Relaxed structures: P3121 Se(10-10) on F-43m AlSb(111)A

6 cells of Se(10-10) on 8 of AlSb(111)A, with [1-210] along [10-1]; the film is strained by +1.1% and +0.1% in the plane and −0.2% along its normal. The learned potential PET-MAD placed the film on the substrate, for up to three pairs of terminations. DFT then relaxed up to 6 Å on each side of the interface, with the rest of the substrate held and the rest of the film rigid, and the same atoms of each slab alone.

The interface (Al56Sb56Se108), relaxed in r2SCAN+rVV10:
220
Lattice="8.7189 0 0 0 15.1016 0 0 0 60.48" pbc="T T F"
Sb 4.359 2.458 7.183
Sb 2.126 6.329 7.191
Sb 6.593 6.327 7.188
Sb 0 10.009 7.183
Sb 2.234 13.878 7.188
Sb 6.486 13.88 7.191
Al 4.357 0.007 8.351
Al 2.756 4.11 8.422
Al 5.966 4.109 8.424
Al 4.362 6.901 8.424
Al 8.716 7.558 8.351
Al 1.607 11.66 8.424
Al 7.115 11.661 8.422
Al 0.003 14.452 8.424
Sb 0.003 0.021 11.013
Sb 4.361 0.006 11.03
Sb 2.175 3.778 11.014
Sb 6.551 3.775 11.014
Sb 0.002 7.557 11.03
Sb 4.363 7.572 11.013
Sb 2.192 11.326 11.014
Sb 6.535 11.329 11.014
Al 2.193 1.262 11.901
Al 6.529 1.259 11.9
Al 4.364 5.043 11.911
Al 0.002 5.053 11.9
Al 2.17 8.81 11.9
Al 6.553 8.812 11.901
Al 0.005 12.594 11.911
Al 4.361 12.604 11.9
Sb 2.18 1.258 14.579
Sb 6.539 1.258 14.579
Sb 0 5.034 14.579
Sb 4.359 5.034 14.579
Sb 2.18 8.809 14.579
Sb 6.539 8.809 14.579
Sb 0 12.585 14.579
Sb 4.359 12.585 14.579
Al 0 2.517 15.469
Al 4.359 2.517 15.469
Al 2.18 6.292 15.469
Al 6.539 6.292 15.469
Al 0 10.068 15.469
Al 4.359 10.068 15.469
Al 2.18 13.843 15.469
Al 6.539 13.843 15.469
Sb 0 2.517 18.139
Sb 4.359 2.517 18.139
Sb 2.18 6.292 18.139
Sb 6.539 6.292 18.139
Sb 0 10.068 18.139
Sb 4.359 10.068 18.139
Sb 2.18 13.843 18.139
Sb 6.539 13.843 18.139
Al 0 0 19.029
Al 4.359 0 19.029
Al 2.18 3.775 19.029
Al 6.539 3.775 19.029
Al 0 7.551 19.029
Al 4.359 7.551 19.029
Al 2.18 11.326 19.029
Al 6.539 11.326 19.029
Sb 0 0 21.698
Sb 4.359 0 21.698
Sb 2.18 3.775 21.698
Sb 6.539 3.775 21.698
Sb 0 7.551 21.698
Sb 4.359 7.551 21.698
Sb 2.18 11.326 21.698
Sb 6.539 11.326 21.698
Al 2.18 1.258 22.588
Al 6.539 1.258 22.588
Al 0 5.034 22.588
Al 4.359 5.034 22.588
Al 2.18 8.809 22.588
Al 6.539 8.809 22.588
Al 0 12.585 22.588
Al 4.359 12.585 22.588
Sb 2.18 1.258 25.258
Sb 6.539 1.258 25.258
Sb 0 5.034 25.258
Sb 4.359 5.034 25.258
Sb 2.18 8.809 25.258
Sb 6.539 8.809 25.258
Sb 0 12.585 25.258
Sb 4.359 12.585 25.258
Al 4.365 10.06 25.981
Al 2.182 13.864 26.083
Al 6.523 13.856 26.11
Al 0.007 2.511 26.228
Al 4.348 2.496 26.201
Al 2.179 6.287 26.218
Al 6.524 6.295 26.19
Al 0.025 10.076 26.165
Sb 4.555 9.998 28.562
Sb 2.109 13.905 28.716
Sb 0.283 10.052 28.846
Sb 6.506 13.87 28.758
Sb 4.326 2.204 28.874
Sb 2.116 6.293 28.949
Sb 6.402 6.255 28.876
Sb 8.712 2.54 28.965
Al 6.763 11.338 29.393
Al 2.55 11.424 29.514
Al 2.312 3.736 29.713
Al 6.361 3.688 29.681
Al 8.563 7.538 29.737
Al 8.67 15.071 29.737
Al 4.262 7.646 29.788
Al 4.307 14.531 30.111
Se 3.638 12.346 31.501
Sb 5.697 10.697 31.774
Se 8.222 8.535 31.909
Se 8.676 14.059 31.91
Se 6.058 3.69 32.028
Se 3.879 8.434 32.058
Se 2.869 3.353 32.225
Sb 8.418 4.561 32.243
Se 4.771 0.594 32.347
Se 0.802 2.294 32.909
Se 7.266 0.305 33.147
Se 2.148 6.964 33.132
Se 6.755 7.215 33.277
Se 3.336 5.147 33.836
Se 3.308 14.806 33.825
Se 1.341 11.501 33.857
Se 6.456 11.854 33.993
Se 8.107 5.733 34.541
Se 8.084 10.383 34.758
Se 3.134 10.586 34.84
Se 1.416 3.779 36.503
Se 5.865 3.775 36.519
Se 1.455 8.771 36.528
Se 5.849 8.818 36.513
Se 1.491 13.837 36.545
Se 5.865 13.842 36.55
Se 4.431 2.081 37.341
Se 4.422 7.083 37.316
Se 0.031 2.058 37.375
Se 4.416 12.166 37.403
Se 0.084 12.194 37.533
Se 0.002 7.116 37.571
Se 1.523 0.406 38.236
Se 5.882 0.406 38.236
Se 1.523 5.439 38.236
Se 5.882 5.439 38.236
Se 1.523 10.473 38.236
Se 5.882 10.473 38.236
Se 3.704 3.762 40.268
Se 8.063 3.762 40.268
Se 3.704 8.796 40.268
Se 8.063 8.796 40.268
Se 3.704 13.83 40.268
Se 8.063 13.83 40.268
Se 2.228 2.087 41.122
Se 6.588 2.087 41.122
Se 2.228 7.121 41.122
Se 6.588 7.121 41.122
Se 2.228 12.155 41.122
Se 6.588 12.155 41.122
Se 3.702 0.406 41.963
Se 8.062 0.406 41.963
Se 3.702 5.439 41.963
Se 8.062 5.439 41.963
Se 3.702 10.473 41.963
Se 8.062 10.473 41.963
Se 1.524 3.762 43.995
Se 5.883 3.762 43.995
Se 1.524 8.796 43.995
Se 5.883 8.796 43.995
Se 1.524 13.83 43.995
Se 5.883 13.83 43.995
Se 0.049 2.087 44.848
Se 4.408 2.087 44.848
Se 0.049 7.121 44.848
Se 4.408 7.121 44.848
Se 0.049 12.155 44.848
Se 4.408 12.155 44.848
Se 1.523 0.406 45.69
Se 5.882 0.406 45.69
Se 1.523 5.439 45.69
Se 5.882 5.439 45.69
Se 1.523 10.473 45.69
Se 5.882 10.473 45.69
Se 3.704 3.762 47.721
Se 8.063 3.762 47.721
Se 3.704 8.796 47.721
Se 8.063 8.796 47.721
Se 3.704 13.83 47.721
Se 8.063 13.83 47.721
Se 2.228 2.087 48.575
Se 6.588 2.087 48.575
Se 2.228 7.121 48.575
Se 6.588 7.121 48.575
Se 2.228 12.155 48.575
Se 6.588 12.155 48.575
Se 3.669 0.398 49.41
Se 8.029 0.398 49.41
Se 3.669 5.432 49.41
Se 8.029 5.432 49.41
Se 3.669 10.466 49.41
Se 8.029 10.466 49.41
Se 1.483 3.696 51.58
Se 5.842 3.696 51.58
Se 1.483 8.73 51.58
Se 5.842 8.73 51.58
Se 1.483 13.764 51.58
Se 5.842 13.764 51.58
Se 0.047 2.035 52.491
Se 4.407 2.035 52.491
Se 0.047 7.069 52.491
Se 4.407 7.069 52.491
Se 0.047 12.103 52.491
Se 4.407 12.103 52.491
Se 1.458 0.328 53.274
Se 5.817 0.328 53.274
Se 1.458 5.362 53.274
Se 5.817 5.362 53.274
Se 1.458 10.395 53.274
Se 5.817 10.395 53.274

The strained slab of P3121 Se(10-10) alone (Se108), relaxed in r2SCAN+rVV10:
108
Lattice="8.7189 0 0 0 15.1016 0 0 0 33.6" pbc="T T F"
Se 3.681 8.874 6.549
Se 8.04 8.874 6.548
Se 3.681 13.904 6.549
Se 8.04 13.906 6.548
Se 3.68 3.838 6.552
Se 8.041 3.84 6.55
Se 2.254 2.141 7.373
Se 6.613 2.143 7.372
Se 2.254 7.18 7.373
Se 6.612 7.18 7.373
Se 2.252 12.21 7.373
Se 6.612 12.211 7.372
Se 3.711 0.454 8.245
Se 8.07 0.457 8.245
Se 3.71 5.493 8.246
Se 8.07 5.494 8.245
Se 3.712 10.526 8.247
Se 8.07 10.527 8.245
Se 1.54 3.775 10.357
Se 5.899 3.775 10.357
Se 1.54 8.808 10.357
Se 5.9 8.808 10.357
Se 1.54 13.842 10.357
Se 5.9 13.842 10.357
Se 0.077 2.094 11.205
Se 4.436 2.093 11.205
Se 0.077 7.127 11.204
Se 4.436 7.127 11.204
Se 0.077 12.161 11.205
Se 4.436 12.161 11.205
Se 1.548 0.415 12.06
Se 5.907 0.415 12.06
Se 1.548 5.449 12.06
Se 5.907 5.449 12.06
Se 1.548 10.482 12.06
Se 5.907 10.482 12.06
Se 3.729 3.771 14.092
Se 8.088 3.771 14.092
Se 3.729 8.805 14.092
Se 8.088 8.805 14.092
Se 3.729 13.839 14.092
Se 8.088 13.839 14.092
Se 2.253 2.096 14.945
Se 6.613 2.096 14.945
Se 2.253 7.13 14.945
Se 6.613 7.13 14.945
Se 2.253 12.164 14.945
Se 6.613 12.164 14.945
Se 3.727 0.415 15.787
Se 8.087 0.415 15.787
Se 3.727 5.449 15.787
Se 8.087 5.449 15.787
Se 3.727 10.482 15.787
Se 8.087 10.482 15.787
Se 1.549 3.771 17.818
Se 5.908 3.771 17.818
Se 1.549 8.805 17.818
Se 5.908 8.805 17.818
Se 1.549 13.839 17.818
Se 5.908 13.839 17.818
Se 0.074 2.096 18.672
Se 4.433 2.096 18.672
Se 0.074 7.13 18.672
Se 4.433 7.13 18.672
Se 0.074 12.164 18.672
Se 4.433 12.164 18.672
Se 1.548 0.415 19.513
Se 5.907 0.415 19.513
Se 1.548 5.449 19.513
Se 5.907 5.449 19.513
Se 1.548 10.482 19.513
Se 5.907 10.482 19.513
Se 3.729 3.771 21.545
Se 8.088 3.771 21.545
Se 3.729 8.805 21.545
Se 8.088 8.805 21.545
Se 3.729 13.839 21.545
Se 8.088 13.839 21.545
Se 2.253 2.096 22.398
Se 6.613 2.096 22.398
Se 2.253 7.13 22.398
Se 6.613 7.13 22.398
Se 2.253 12.164 22.398
Se 6.613 12.164 22.398
Se 3.694 0.407 23.234
Se 8.054 0.407 23.234
Se 3.694 5.441 23.234
Se 8.054 5.441 23.234
Se 3.694 10.475 23.234
Se 8.054 10.475 23.234
Se 1.508 3.706 25.403
Se 5.867 3.706 25.403
Se 1.508 8.739 25.403
Se 5.867 8.739 25.403
Se 1.508 13.773 25.403
Se 5.867 13.773 25.403
Se 0.072 2.045 26.315
Se 4.432 2.045 26.315
Se 0.072 7.079 26.315
Se 4.432 7.079 26.315
Se 0.072 12.112 26.315
Se 4.432 12.112 26.315
Se 1.483 0.337 27.098
Se 5.842 0.337 27.098
Se 1.483 5.371 27.098
Se 5.842 5.371 27.098
Se 1.483 10.405 27.098
Se 5.842 10.405 27.098

The interface (Al56Sb56Se108), relaxed in r2SCAN+rVV10:
220
Lattice="8.7189 0 0 0 15.1016 0 0 0 60.48" pbc="T T F"
Al 0.002 5.039 7.367
Al 4.361 12.589 7.367
Sb 4.36 2.517 8.103
Sb 0.001 10.068 8.103
Sb 0.002 2.628 8.478
Sb 2.092 6.245 8.477
Sb 6.631 6.24 8.481
Sb 4.361 10.179 8.478
Sb 2.272 13.791 8.481
Sb 6.452 13.796 8.477
Al 0.003 0.008 9.036
Al 4.362 7.559 9.036
Al 4.361 0.185 9.358
Al 2.34 3.688 9.354
Al 6.38 3.685 9.353
Al 0.002 7.736 9.358
Al 2.021 11.236 9.353
Al 6.699 11.239 9.354
Sb 0.001 0 11.81
Sb 4.361 7.551 11.81
Sb 4.36 0.008 12.007
Sb 2.188 3.77 12.004
Sb 6.532 3.77 12.003
Sb 0 7.559 12.007
Sb 2.173 11.321 12.003
Sb 6.548 11.321 12.004
Al 2.18 1.258 12.83
Al 6.539 1.258 12.83
Al 0 5.034 12.83
Al 4.359 5.034 12.83
Al 2.18 8.809 12.83
Al 6.539 8.809 12.83
Al 0 12.585 12.83
Al 4.359 12.585 12.83
Sb 2.18 1.258 15.499
Sb 6.539 1.258 15.499
Sb 0 5.034 15.499
Sb 4.359 5.034 15.499
Sb 2.18 8.809 15.499
Sb 6.539 8.809 15.499
Sb 0 12.585 15.499
Sb 4.359 12.585 15.499
Al 0 2.517 16.389
Al 4.359 2.517 16.389
Al 2.18 6.292 16.389
Al 6.539 6.292 16.389
Al 0 10.068 16.389
Al 4.359 10.068 16.389
Al 2.18 13.843 16.389
Al 6.539 13.843 16.389
Sb 0 2.517 19.059
Sb 4.359 2.517 19.059
Sb 2.18 6.292 19.059
Sb 6.539 6.292 19.059
Sb 0 10.068 19.059
Sb 4.359 10.068 19.059
Sb 2.18 13.843 19.059
Sb 6.539 13.843 19.059
Al 0 0 19.949
Al 4.359 0 19.949
Al 2.18 3.775 19.949
Al 6.539 3.775 19.949
Al 0 7.551 19.949
Al 4.359 7.551 19.949
Al 2.18 11.326 19.949
Al 6.539 11.326 19.949
Sb 0 0 22.618
Sb 4.359 0 22.618
Sb 2.18 3.775 22.618
Sb 6.539 3.775 22.618
Sb 0 7.551 22.618
Sb 4.359 7.551 22.618
Sb 2.18 11.326 22.618
Sb 6.539 11.326 22.618
Al 2.18 1.258 23.508
Al 6.539 1.258 23.508
Al 0 5.034 23.508
Al 4.359 5.034 23.508
Al 2.18 8.809 23.508
Al 6.539 8.809 23.508
Al 0 12.585 23.508
Al 4.359 12.585 23.508
Sb 2.196 1.268 26.175
Sb 6.577 1.255 26.178
Sb 4.314 5.048 26.182
Sb 8.707 5.028 26.176
Sb 2.15 8.839 26.191
Sb 6.553 8.865 26.185
Sb 4.304 12.631 26.16
Sb 8.681 12.654 26.161
Al 6.51 6.324 26.946
Al 4.398 2.514 27.031
Al 4.343 10.112 27.008
Al 0.032 2.522 27.114
Al 2.139 6.328 27.067
Al 0.003 10.171 27.08
Al 6.473 13.839 27.129
Al 2.138 13.867 27.149
Sb 6.572 6.264 29.614
Sb 4.47 2.496 29.724
Sb 4.356 10.293 29.675
Sb 0.109 2.331 29.787
Sb 2.04 6.328 29.786
Sb 0.083 10.291 29.764
Sb 6.674 14.043 29.768
Sb 1.81 14.102 29.767
Al 4.23 14.951 30.27
Al 2.243 3.737 30.51
Se 4.332 7.675 30.482
Al 6.691 3.745 30.562
Al 8.578 7.823 30.601
Al 6.577 11.524 30.574
Al 2.226 11.637 30.721
Se 7.761 3.742 32.724
Se 7.384 7.947 32.69
Se 4.58 14.451 32.728
Se 3.144 3.304 32.793
Se 8.524 13.156 32.862
Se 6.268 1.136 32.961
Se 6.238 11.48 33.069
Se 2.546 11.557 33.115
Se 4.212 9.909 33.234
Se 1.547 1.567 33.422
Se 5.072 6.206 33.687
Se 1.416 6.661 33.702
Se 7.808 9.876 33.924
Se 7.816 14.902 34.196
Se 3.07 0.16 34.455
Se 2.902 5.203 34.532
Se 6.835 5.011 34.551
Se 5.102 3.238 36.448
Se 0.862 3.302 36.382
Se 0.967 8.328 36.393
Se 5.228 8.336 36.417
Se 0.95 13.348 36.414
Se 5.205 13.37 36.379
Se 8.152 1.588 37.228
Se 3.785 11.661 37.22
Se 8.183 11.671 37.205
Se 3.788 6.673 37.326
Se 8.208 6.674 37.268
Se 3.694 1.575 37.466
Se 0.907 4.965 38.106
Se 5.266 4.965 38.106
Se 0.907 9.999 38.106
Se 5.266 9.999 38.106
Se 0.907 15.033 38.106
Se 5.266 15.033 38.106
Se 3.088 3.287 40.138
Se 7.447 3.287 40.138
Se 3.088 8.321 40.138
Se 7.447 8.321 40.138
Se 3.088 13.355 40.138
Se 7.447 13.355 40.138
Se 1.613 1.613 40.992
Se 5.972 1.613 40.992
Se 1.613 6.646 40.992
Se 5.972 6.646 40.992
Se 1.613 11.68 40.992
Se 5.972 11.68 40.992
Se 3.087 4.965 41.833
Se 7.446 4.965 41.833
Se 3.087 9.999 41.833
Se 7.446 9.999 41.833
Se 3.087 15.033 41.833
Se 7.446 15.033 41.833
Se 0.908 3.287 43.865
Se 5.268 3.287 43.865
Se 0.908 8.321 43.865
Se 5.268 8.321 43.865
Se 0.908 13.355 43.865
Se 5.268 13.355 43.865
Se 3.792 1.613 44.718
Se 8.152 1.613 44.718
Se 3.792 6.646 44.718
Se 8.152 6.646 44.718
Se 3.792 11.68 44.718
Se 8.152 11.68 44.718
Se 0.907 4.965 45.559
Se 5.266 4.965 45.559
Se 0.907 9.999 45.559
Se 5.266 9.999 45.559
Se 0.907 15.033 45.559
Se 5.266 15.033 45.559
Se 3.088 3.287 47.591
Se 7.447 3.287 47.591
Se 3.088 8.321 47.591
Se 7.447 8.321 47.591
Se 3.088 13.355 47.591
Se 7.447 13.355 47.591
Se 1.613 1.613 48.445
Se 5.972 1.613 48.445
Se 1.613 6.646 48.445
Se 5.972 6.646 48.445
Se 1.613 11.68 48.445
Se 5.972 11.68 48.445
Se 3.054 4.958 49.28
Se 7.413 4.958 49.28
Se 3.054 9.992 49.28
Se 7.413 9.992 49.28
Se 3.054 15.025 49.28
Se 7.413 15.025 49.28
Se 0.867 3.222 51.45
Se 5.227 3.222 51.45
Se 0.867 8.256 51.45
Se 5.227 8.256 51.45
Se 0.867 13.29 51.45
Se 5.227 13.29 51.45
Se 3.791 1.561 52.361
Se 8.151 1.561 52.361
Se 3.791 6.595 52.361
Se 8.151 6.595 52.361
Se 3.791 11.629 52.361
Se 8.151 11.629 52.361
Se 0.842 4.887 53.144
Se 5.202 4.887 53.144
Se 0.842 9.921 53.144
Se 5.202 9.921 53.144
Se 0.842 14.955 53.144
Se 5.202 14.955 53.144
